Relaxed crystal structures

TiIr3 (Pm-3m), relaxed in PBE:
{"group": "Pm-3m", "cell": {"a": 3.874}, "sites": [["Ti", "1a", 0, 0, 0], ["Ir", "3c", 0, 0.5, 0.5]]}

ZrIr3 (Pm-3m), relaxed in PBE:
{"group": "Pm-3m", "cell": {"a": 3.977}, "sites": [["Zr", "1a", 0, 0, 0], ["Ir", "3c", 0, 0.5, 0.5]]}

CeRh3 (Pm-3m), relaxed in PBE:
{"group": "Pm-3m", "cell": {"a": 4.06}, "sites": [["Ce", "1a", 0, 0, 0], ["Rh", "3c", 0, 0.5, 0.5]]}

CeIr3 (Pm-3m), relaxed in PBE:
{"group": "Pm-3m", "cell": {"a": 4.081}, "sites": [["Ce", "1a", 0, 0, 0], ["Ir", "3c", 0, 0.5, 0.5]]}

CeTa3 (Pm-3m), relaxed in PBE:
{"group": "Pm-3m", "cell": {"a": 4.368}, "sites": [["Ce", "1a", 0, 0, 0], ["Ta", "3c", 0, 0.5, 0.5]]}

LaIr3 (Pm-3m), relaxed in PBE:
{"group": "Pm-3m", "cell": {"a": 4.152}, "sites": [["La", "1a", 0, 0, 0], ["Ir", "3c", 0, 0.5, 0.5]]}

Zr3Al (Pm-3m), relaxed in PBE:
{"group": "Pm-3m", "cell": {"a": 4.38}, "sites": [["Al", "1a", 0, 0, 0], ["Zr", "3c", 0, 0.5, 0.5]]}
